Relaxed structures from a DFT study of P substituting for Si at the (011) twin boundary in C54 TiSi2

They can include metastable forms and reference structures, such as a clean host or a free molecule. Learned potentials proposed many of the starting structures, and made any amorphous part.

A bicrystal and its third vector (PSi127Ti64), relaxed in r2SCAN:
192
Lattice="9.5577 5.9227 0.0011 -9.5577 5.9227 0 0.0013 0.0023 23.8903" pbc="T T T"
Ti -0.639 1.71 -0.001
Ti -4.142 4.671 -0.001
Ti 0.636 4.671 0
Ti 5.415 4.671 0
Ti -5.418 7.632 0
Ti -0.639 7.632 0
Ti 4.14 7.632 0
Ti 0.636 10.593 0.001
Si -3.002 2.646 1.153
Si 1.777 2.647 1.154
Si -6.558 5.609 1.153
Si -1.779 5.608 1.153
Si 2.999 5.608 1.154
Si 7.778 5.608 1.154
Si -3.002 8.57 1.154
Si 1.777 8.57 1.154
Si 0.604 0.648 1.992
Si -5.384 3.609 1.992
Si -0.606 3.608 1.991
Si 4.173 3.609 1.992
Si -4.175 6.57 1.992
Si 0.603 6.57 1.992
Si 5.382 6.569 1.992
Si -0.606 9.532 1.992
Ti -1.779 1.572 3.025
Ti -3.002 4.533 3.025
Ti 1.777 4.533 3.027
Ti 6.556 4.534 3.027
Ti -6.558 7.496 3.026
Ti -1.779 7.495 3.026
Ti 3 7.495 3.026
Ti 1.777 10.458 3.026
Si 0.588 2.505 3.979
Si -5.37 5.468 3.978
Si -0.591 5.466 3.976
Si 4.188 5.468 3.98
Si -4.191 8.429 3.977
Si 0.588 8.432 3.977
Si 5.368 8.428 3.979
Si -0.589 11.391 3.978
Si -1.786 3.516 5.02
Si 2.991 3.516 5.02
Si -7.771 6.48 5.019
Si -2.993 6.477 5.019
Si 1.781 6.481 5.014
Si 6.566 6.478 5.022
Si -1.784 9.445 5.019
Si 2.991 9.441 5.018
Ti -0.597 1.473 5.978
Ti -4.183 4.434 5.969
Ti 0.595 4.438 5.974
Ti 5.376 4.438 5.973
Ti -5.375 7.403 5.978
Ti -0.597 7.4 5.97
Ti 4.185 7.401 5.975
Ti 0.594 10.363 5.977
Si -2.992 2.393 6.928
Si 1.785 2.392 6.932
Si -6.567 5.36 6.925
Si -1.784 5.358 6.924
Si 2.983 5.374 6.919
Si 7.763 5.351 6.942
Si -2.988 8.308 6.9
Si 1.786 8.324 6.925
Si 4.157 3.437 7.944
Si -4.187 6.348 7.941
Si 0.593 0.445 7.965
Si -5.368 3.411 7.969
Si -0.594 3.41 7.967
Si 0.587 6.377 7.961
Si 5.372 6.364 7.978
Si -0.591 9.326 7.969
Ti -1.779 1.384 8.924
Ti -3.002 4.346 8.919
Ti 1.773 4.35 8.91
Ti 6.535 4.295 8.949
Ti -6.521 7.323 8.941
Ti -1.802 7.324 8.933
Ti 3 7.306 8.919
Ti 1.778 10.267 8.919
Si 0.599 2.312 9.949
Si -5.386 5.245 9.942
Si -0.598 5.275 9.94
Si 4.159 5.274 9.954
P -4.154 8.204 9.977
Si 0.615 8.227 9.952
Si 5.387 8.228 9.955
Si -0.586 11.214 9.95
Si -1.779 3.275 10.791
Si 2.938 3.3 10.812
Si -7.773 6.24 10.786
Si -2.969 6.207 10.795
Si 1.78 6.231 10.792
Si 6.553 6.219 10.787
Si -1.696 9.227 10.808
Si 2.997 9.189 10.794
Ti -0.638 1.249 11.942
Ti -4.14 4.21 11.942
Ti 0.633 4.213 11.948
Ti 5.416 4.177 11.918
Ti -5.397 7.203 11.906
Ti -0.639 7.167 11.945
Ti 4.142 7.171 11.944
Ti 0.645 10.141 11.943
Si -1.778 3.271 13.098
Si 2.999 3.268 13.104
Si -7.777 6.24 13.095
Si -2.999 6.238 13.098
Si 1.778 6.232 13.1
Si 6.553 6.225 13.093
Si -1.774 9.192 13.107
Si 3.006 9.196 13.099
Si 0.604 2.313 13.937
Si -5.385 5.281 13.925
Si -0.605 5.272 13.941
Si 4.182 5.267 13.928
Si -4.175 8.229 13.94
Si 0.607 8.235 13.935
Si 5.386 8.23 13.935
Si -0.602 11.196 13.937
Ti -1.778 1.384 14.966
Ti -3.001 4.349 14.966
Ti 1.779 4.348 14.971
Ti 6.557 4.347 14.97
Ti -6.556 7.309 14.97
Ti -1.777 7.308 14.971
Ti 3.004 7.307 14.967
Ti 1.78 10.272 14.967
Si 0.592 0.453 15.922
Si -5.368 3.415 15.918
Si -0.59 3.412 15.921
Si 4.19 3.416 15.921
Si -4.19 6.376 15.92
Si 0.592 6.375 15.922
Si 5.37 6.375 15.92
Si -0.588 9.336 15.922
Si -2.99 2.402 16.961
Si 1.788 2.403 16.963
Si -6.565 5.364 16.961
Si -1.786 5.363 16.961
Si 2.993 5.364 16.963
Si 7.772 5.364 16.962
Si -2.991 8.325 16.964
Si 1.789 8.326 16.961
Ti -0.595 1.481 17.915
Ti -4.182 4.443 17.914
Ti 0.598 4.443 17.917
Ti 5.377 4.443 17.916
Ti -5.374 7.405 17.916
Ti -0.595 7.404 17.916
Ti 4.184 7.405 17.916
Ti 0.598 10.365 17.917
Si -1.786 3.521 18.87
Si 2.993 3.522 18.871
Si -7.77 6.483 18.872
Si -2.991 6.483 18.871
Si 1.788 6.484 18.871
Si 6.567 6.483 18.871
Si -1.785 9.444 18.871
Si 2.993 9.445 18.871
Si 0.591 2.51 19.912
Si -5.367 5.472 19.911
Si -0.588 5.472 19.911
Si 4.191 5.472 19.912
Si -4.188 8.433 19.912
Si 0.591 8.433 19.912
Si 5.37 8.433 19.912
Si -0.588 11.394 19.912
Ti -1.777 1.577 20.864
Ti -3 4.538 20.863
Ti 1.779 4.538 20.865
Ti 6.558 4.538 20.865
Ti -6.556 7.499 20.865
Ti -1.777 7.499 20.865
Ti 3.002 7.499 20.865
Ti 1.779 10.461 20.865
Si 0.605 0.652 21.898
Si -5.382 3.613 21.897
Si -0.603 3.613 21.897
Si 4.176 3.613 21.898
Si -4.173 6.575 21.898
Si 0.606 6.575 21.898
Si 5.385 6.575 21.898
Si -0.603 9.536 21.898
Si -2.999 2.651 22.736
Si 1.78 2.652 22.736
Si -6.556 5.613 22.735
Si -1.777 5.613 22.735
Si 3.002 5.613 22.737
Si 7.781 5.613 22.737
Si -3 8.574 22.737
Si 1.779 8.574 22.737

A bicrystal and its third vector (PSi31Ti16), relaxed in r2SCAN:
48
Lattice="4.7789 0 0.0009 0 5.9227 0.0026 0.0046 0.0106 23.8661" pbc="T T T"
Ti 4.139 1.712 0.002
Ti 0.635 4.673 0.002
Si 1.776 2.649 1.155
Si 2.997 5.611 1.155
Si 0.604 0.649 1.989
Si 4.171 3.611 1.991
Ti 3 1.576 3.027
Ti 1.776 4.538 3.028
Si 0.586 2.513 3.976
Si 4.187 5.473 3.978
Si 1.783 0.561 5.014
Si 2.996 3.525 5.021
Ti 4.184 1.482 5.978
Ti 0.596 4.439 5.972
Si 1.791 2.38 6.897
Si 2.977 5.366 6.919
Si 0.598 0.424 7.935
Si 4.153 3.436 7.943
Ti 3.012 1.424 8.948
Ti 1.754 4.31 8.929
Si 4.185 5.282 9.919
P 0.637 2.289 9.967
Si 1.816 0.29 10.779
Si 3.021 3.347 10.824
Ti 4.164 1.289 11.893
Ti 0.644 4.203 11.905
Si 1.782 0.328 13.078
Si 3.011 3.279 13.104
Si 0.612 2.323 13.923
Si 4.186 5.293 13.908
Ti 3.009 1.398 14.954
Ti 1.784 4.367 14.952
Si 0.598 0.468 15.902
Si 4.194 3.43 15.904
Si 1.794 2.419 16.946
Si 3 5.38 16.945
Ti 4.189 1.499 17.894
Ti 0.606 4.46 17.895
Si 1.794 0.578 18.85
Si 3 3.538 18.851
Si 0.597 2.528 19.891
Si 4.196 5.491 19.89
Ti 3.008 1.594 20.842
Ti 1.786 4.556 20.842
Si 0.612 0.668 21.877
Si 4.18 3.63 21.877
Si 1.784 2.668 22.714
Si 3.008 5.631 22.714
